Relaxed surfaces of Co3In2Sn2 (Immm)

Miller indices refer to the conventional cell with roughly a = 4.3 Å, b = 4.5 Å, c = 12.5 Å. A slab's termination, or an adsorbate's site, needn't be the most stable one. Unless it was free, the lattice is the bulk crystal's, which may come from another functional.

A (011) slab (9 Co, 6 In and 6 Sn atoms, net moment 5.6 μB), relaxed in r2SCAN:
21
Lattice="4.333 0 0 2.1665 6.5313 0 0 0 25.8373" pbc="T T F"
In 2.166 5.879 7.026
Co 4.333 4.304 7.803
Sn 2.166 2.901 8.024
Co 4.333 1.52 8.672
Sn 2.166 0.046 9.198
Co 2.166 5.281 9.823
In 4.333 3.633 10.321
In 4.333 0.888 11.309
Co 4.333 5.798 11.919
Sn 2.166 4.46 12.396
Co 4.333 2.998 12.919
Sn 2.166 1.536 13.441
Co 4.333 0.198 13.919
In 4.333 5.108 14.528
In 4.333 2.363 15.516
Co 2.166 0.715 16.014
Sn 2.166 5.95 16.64
Co 4.333 4.475 17.165
Sn 2.166 3.094 17.813
Co 4.333 1.691 18.035
In 2.166 0.117 18.811

A (101) slab (9 Co, 6 In and 6 Sn atoms, net moment 8.8 μB), relaxed in r2SCAN:
21
Lattice="4.4248 0 0 -2.2124 6.5159 0 0 0 25.5772" pbc="T T F"
Sn 0 2.229 7.035
Co 2.212 3.67 7.73
In 0 5.149 7.864
Co 2.212 6.45 8.658
In 2.212 1.372 9.107
Co 0 2.748 9.705
Sn 2.212 4.325 10.201
Sn 0 0.727 11.256
Co 2.212 2.286 11.798
In 0 3.695 12.289
Co 2.212 5.075 12.789
In 0 6.456 13.288
Co 0 1.349 13.779
Sn 2.212 2.907 14.321
Sn 2.212 5.825 15.376
Co 2.212 0.886 15.872
In 0 2.262 16.47
Co 2.212 3.7 16.919
In 0 5.001 17.713
Co 2.212 6.48 17.847
Sn 2.212 1.405 18.542

A (010) slab (15 Co, 10 In and 10 Sn atoms, net moment 13.2 μB), relaxed in r2SCAN:
35
Lattice="4.333 0 0 0 12.2903 0 0 0 23.1897" pbc="T T F"
In 2.166 4.638 6.946
In 2.166 7.652 6.946
Sn 2.166 1.569 7.043
Sn 2.166 10.722 7.043
Co 0 0 7.15
Co 0 2.964 7.233
Co 0 9.326 7.233
Sn 0 4.595 9.291
Co 2.166 6.145 9.322
Sn 0 7.696 9.291
In 0 1.459 9.371
Co 2.166 3.176 9.448
Co 2.166 9.114 9.448
In 0 10.832 9.371
Co 0 0 11.595
Sn 2.166 1.547 11.595
Co 0 2.956 11.595
In 2.166 4.688 11.595
In 2.166 7.602 11.595
Co 0 9.335 11.595
Sn 2.166 10.743 11.595
Co 2.166 3.176 13.741
Co 2.166 9.114 13.741
In 0 1.459 13.819
In 0 10.832 13.819
Sn 0 4.595 13.899
Co 2.166 6.145 13.868
Sn 0 7.696 13.899
Co 0 0 16.04
Co 0 2.964 15.956
Co 0 9.326 15.956
Sn 2.166 1.569 16.147
Sn 2.166 10.722 16.147
In 2.166 4.638 16.244
In 2.166 7.652 16.244

A (100) slab (15 Co, 10 In and 10 Sn atoms, net moment 14.5 μB), relaxed in r2SCAN:
35
Lattice="4.4248 0 0 0 12.2903 0 0 0 23.0059" pbc="T T F"
In 2.212 1.493 6.956
Sn 2.212 4.54 6.989
Sn 2.212 7.75 6.989
In 2.212 10.797 6.956
Co 0 2.988 7.181
Co 0 9.302 7.181
Co 0 0 7.25
In 0 4.664 9.249
In 0 7.626 9.249
Sn 0 1.555 9.324
Co 2.212 6.145 9.301
Sn 0 10.735 9.324
Co 2.212 3.185 9.361
Co 2.212 9.105 9.361
Co 0 0 11.503
In 2.212 1.457 11.503
Co 0 2.94 11.503
Sn 2.212 4.571 11.503
Sn 2.212 7.72 11.503
Co 0 9.351 11.503
In 2.212 10.833 11.503
Co 2.212 3.185 13.645
Co 2.212 9.105 13.645
Sn 0 1.555 13.682
Co 2.212 6.145 13.705
Sn 0 10.735 13.682
In 0 4.664 13.757
In 0 7.626 13.757
Co 0 0 15.755
Co 0 2.988 15.824
Co 0 9.302 15.824
Sn 2.212 4.54 16.017
Sn 2.212 7.75 16.017
In 2.212 1.493 16.05
In 2.212 10.797 16.05

A (114) slab (15 Co, 10 In and 10 Sn atoms, net moment 10 μB), relaxed in r2SCAN:
35
Lattice="6.193 0 0 2.9666 8.7235 0 0 0 23.2207" pbc="T T F"
Sn 4.634 4.336 7.043
In 4.568 8.666 6.979
Sn 7.578 8.683 7.056
In 1.479 4.277 7.16
Co 6.2 1.967 7.315
Co 3.171 2.251 7.318
Co 6.093 6.526 7.263
In 7.719 6.464 9.3
Sn 1.656 2.119 9.422
Sn 4.609 6.516 9.385
Co 6.155 8.619 9.364
Co 0.062 0.078 9.484
In 4.682 2.231 9.471
Co 3.094 4.339 9.459
Co 3.081 6.442 11.491
Co 6.258 2.132 11.61
Sn 1.59 4.332 11.616
In 4.679 4.293 11.565
Sn 7.699 8.654 11.604
Co 6.209 6.545 11.73
In 4.61 8.693 11.656
Co 6.261 4.185 13.737
In 1.641 2.032 13.75
Sn 4.667 2.144 13.798
Sn 4.68 6.47 13.836
Co 6.195 8.648 13.762
Co 3.135 4.368 13.857
In 7.763 6.523 13.92
Co 3.152 2.012 15.903
Co 6.317 2.296 15.905
Co 3.196 6.461 15.958
In 7.81 8.71 16.061
Sn 1.711 4.304 16.165
In 4.722 4.321 16.242
Sn 4.655 8.651 16.178
